Relaxed point defects in HgCd7Te8 (F-43m)

Each is one defect in a periodic cell, named by the atoms that it adds and removes. Nearby atoms may have rearranged, and its site needn't be the most stable one. Unless it was free, the lattice is the bulk crystal's, which may come from another functional.

Na in place of one Cd atom (Cd27Hg4NaTe32, charge +1), relaxed in r2SCAN+rVV10:
64
Lattice="0 13.0373 0 -13.0373 0 0 0 0 13.0373" pbc="T T T"
Cd -9.809 9.802 0.019
Cd -3.403 3.398 0.143
Cd -3.258 9.757 0.064
Te -11.242 5.1 1.411
Te -5.224 4.976 1.539
Te -8.207 1.587 1.603
Te -1.683 8.062 1.641
Te -8.095 8.285 1.639
Te -4.814 11.487 1.637
Te -11.443 11.39 1.716
Te -1.846 2.255 2.264
Cd -3.413 6.385 3.114
Cd -9.678 6.551 3.173
Cd -0.172 9.787 3.243
Na -12.228 3.263 3.314
Cd -6.651 3.265 3.254
Cd -6.334 9.768 3.264
Cd -9.677 12.966 3.323
Cd -3.38 0.11 3.399
Te -1.863 4.267 4.272
Te -11.381 8.217 4.759
Te -8.211 4.915 4.931
Te -4.803 8.06 4.897
Te -8.077 11.266 4.882
Te -1.676 11.464 4.904
Te -5.181 1.566 4.955
Te -11.191 1.379 5.136
Cd -3.385 3.122 6.418
Cd -6.522 6.521 6.51
Cd -9.776 9.778 6.523
Cd -3.264 9.795 6.492
Cd -9.676 3.191 6.591
Hg -6.655 12.917 6.645
Cd -13.022 12.958 6.595
Hg -12.62 6.889 6.802
Te -1.676 1.611 8.091
Te -4.822 4.883 8.073
Te -8.168 8.12 8.142
Te -1.673 8.122 8.148
Te -11.445 4.802 8.161
Te -11.403 11.338 8.214
Te -4.878 11.369 8.186
Te -8.078 1.636 8.297
Cd -3.265 0.026 9.761
Cd -6.335 3.254 9.797
Cd -0.173 3.274 9.767
Cd -9.81 6.496 9.75
Cd -3.26 6.453 9.8
Cd -6.577 9.786 9.767
Cd -0.055 9.765 9.788
Cd -9.781 13.027 9.781
Te -11.385 1.758 11.339
Te -8.096 4.883 11.274
Te -4.846 8.209 11.348
Te -11.389 8.194 11.359
Te -8.165 11.412 11.435
Te -1.673 11.405 11.431
Te -4.797 1.621 11.501
Te -1.685 4.875 11.494
Hg -12.623 12.751 12.67
Hg -6.674 6.718 12.843
Cd -6.518 0.005 13.035
Cd -9.674 3.339 13.001
Cd -13.031 6.599 12.954

Na in place of one Cd atom (Cd55Hg8NaTe64, charge -1), relaxed in r2SCAN+rVV10:
128
Lattice="-13.0373 0 13.0373 0 13.0373 13.0373 -13.0373 13.0373 0" pbc="T T T"
Te -1.631 1.623 1.63
Te -4.892 4.893 1.626
Te -8.142 8.145 1.621
Te -11.408 11.402 1.634
Cd -3.26 6.508 3.261
Cd -6.528 9.773 3.261
Cd -9.781 13.031 3.26
Cd -13.043 16.284 3.264
Te -4.876 1.646 4.874
Te -8.155 4.887 4.892
Te -1.624 4.895 4.892
Te -4.893 8.147 4.889
Te -11.395 8.166 4.874
Te -14.661 11.414 4.892
Te -8.143 11.416 4.892
Te -11.431 14.642 4.886
Cd -6.52 6.513 6.519
Cd -9.773 9.784 6.524
Cd -3.261 9.772 6.526
Cd -13.042 13.025 6.525
Cd -16.288 16.298 6.524
Te -8.144 1.624 8.142
Te -11.413 4.892 8.146
Te -1.622 8.145 8.141
Te -4.891 11.414 8.145
Te -4.894 4.886 8.153
Te -8.153 8.144 8.15
Te -14.678 8.15 8.152
Te -17.924 11.391 8.154
Te -11.409 11.403 8.157
Te -14.672 14.663 8.152
Te -8.148 14.681 8.151
Te -11.393 17.919 8.152
Cd -9.785 6.508 9.785
Cd -13.049 9.764 9.775
Cd -6.526 9.783 9.773
Cd -16.307 13.022 9.773
Cd -9.762 13.033 9.764
Cd -3.261 13.036 9.781
Cd -19.566 16.287 9.785
Cd -13.043 16.305 9.763
Cd -16.289 19.549 9.773
Cd -13.041 22.81 9.782
Te -11.39 1.649 11.386
Te -14.656 4.88 11.43
Te -8.146 4.894 11.412
Te -17.903 8.173 11.368
Te -11.409 8.153 11.409
Te -4.877 8.165 11.393
Te -21.195 11.42 11.429
Te -14.667 11.41 11.407
Te -8.156 11.404 11.41
Te -1.634 11.409 11.407
Te -4.888 14.648 11.427
Te -17.924 14.665 11.406
Te -11.389 14.689 11.386
Te -14.674 17.92 11.408
Te -8.151 17.926 11.39
Te -11.428 21.189 11.424
Hg -13.012 0.011 13.018
Cd -13.04 6.52 13.037
Cd -16.301 9.773 13.036
Cd -19.55 13.03 13.037
Cd -6.524 13.03 13.04
Hg -13.011 13.051 13.016
Cd -22.811 16.297 13.049
Cd -16.309 16.297 13.046
Cd -9.763 16.31 13.036
Cd -3.262 16.285 13.043
Cd -13.038 19.545 13.037
Hg -19.532 19.57 13.05
Cd -16.293 22.82 13.05
Cd -9.783 22.806 13.039
Cd -9.773 9.762 13.05
Te -14.656 21.186 14.649
Te -11.436 4.877 14.651
Te -8.152 8.148 14.68
Te -14.675 8.15 14.668
Te -17.926 11.402 14.672
Te -11.408 11.407 14.669
Te -4.894 11.417 14.658
Te -21.192 14.646 14.651
Te -14.665 14.668 14.66
Te -8.155 14.668 14.667
Te -17.921 17.923 14.681
Te -11.409 17.921 14.67
Cd -13.043 9.771 16.299
Cd -16.3 13.036 16.296
Cd -9.775 13.028 16.304
Cd -19.609 16.301 16.288
Cd -13.051 16.299 16.304
Cd -6.526 16.297 16.29
Cd -22.814 19.496 16.286
Cd -9.774 19.55 16.288
Cd -16.302 19.593 16.298
Cd -19.525 22.802 16.306
Cd -13.055 22.816 16.293
Cd -16.294 26.053 16.293
Te -11.372 8.174 17.9
Te -14.676 11.405 17.923
Te -8.154 11.4 17.92
Te -17.902 14.708 17.899
Te -11.41 14.671 17.92
Te -21.243 17.869 17.885
Te -14.681 17.928 17.918
Te -17.885 21.224 17.883
Cd -13.039 13.035 19.547
Hg -19.528 13.087 19.534
Cd -22.823 16.277 19.52
Hg -26.015 19.57 19.534
Hg -13.045 19.569 19.535
Cd -16.305 22.799 19.524
Hg -19.53 26.057 19.537
Cd -16.288 16.305 19.603
Cd -9.784 16.287 19.565
Na -19.57 19.553 19.557
Cd -22.812 22.826 19.602
Te -11.433 11.424 21.191
Te -14.655 14.649 21.187
Te -17.889 17.878 21.23
Te -21.244 21.229 21.234
Cd -19.516 16.289 22.82
Cd -13.053 16.297 22.81
Cd -16.288 19.498 22.808
Cd -22.823 19.587 22.818
Cd -19.61 22.815 22.81
Cd -22.81 26.057 22.809
Hg -19.53 19.57 26.021

One Te vacancy (Cd28Hg4Te31), relaxed in r2SCAN+rVV10:
63
Lattice="0 13.0373 0 -13.0373 0 0 -13.0373 13.0373 13.0373" pbc="T T T"
Cd -6.554 0.011 0.011
Cd -13.026 6.484 0.011
Hg -6.536 6.501 0.024
Cd -3.118 3.236 0.177
Cd -9.801 9.919 0.177
Cd -3.398 9.639 0.251
Te -1.433 1.429 1.429
Te -11.608 11.604 1.429
Te -8.154 1.651 1.651
Te -11.387 4.883 1.651
Te -4.85 4.912 1.66
Te -14.562 8.188 1.683
Te -8.126 8.188 1.66
Te -4.85 11.512 1.683
Cd -13.082 3.151 3.151
Cd -12.86 9.919 3.236
Cd -9.886 12.993 3.151
Cd -16.156 13.214 3.236
Cd -6.507 3.272 3.272
Cd -9.765 6.531 3.272
Cd -16.258 6.555 3.285
Cd -6.482 9.817 3.285
Te -14.63 4.861 4.861
Te -8.127 4.91 4.91
Te -17.894 8.181 4.922
Te -11.378 8.188 4.912
Te -14.642 11.432 4.865
Te -8.177 11.444 4.861
Te -17.887 14.697 4.912
Te -11.387 14.688 4.883
Cd -19.538 6.537 6.537
Hg -13.013 6.501 6.501
Cd -16.243 9.832 6.51
Cd -13.026 13.048 6.484
Hg -6.536 13.061 6.501
Cd -9.765 16.309 6.531
Cd -9.752 9.817 6.555
Cd -16.258 16.323 6.555
Te -21.153 8.181 8.181
Te -14.655 8.181 8.181
Te -17.893 11.419 8.181
Te -11.354 11.512 8.188
Te -21.163 14.697 8.188
Te -14.562 14.721 8.188
Te -11.378 17.949 8.188
Te -17.894 17.959 8.181
Cd -12.786 9.639 9.639
Cd -16.435 13.288 9.639
Cd -19.565 9.832 9.832
Cd -19.52 16.323 9.817
Cd -16.243 19.547 9.832
Cd -22.789 19.592 9.817
Cd -22.839 13.214 9.919
Cd -12.86 16.273 9.919
Te -21.21 11.432 11.432
Te -21.214 17.898 11.444
Te -14.642 17.902 11.432
Te -17.893 21.219 11.419
Te -17.887 14.721 11.512
Te -24.391 21.225 11.512
Te -11.608 14.466 11.604
Hg -14.28 11.795 11.795
Cd -22.924 16.188 12.993
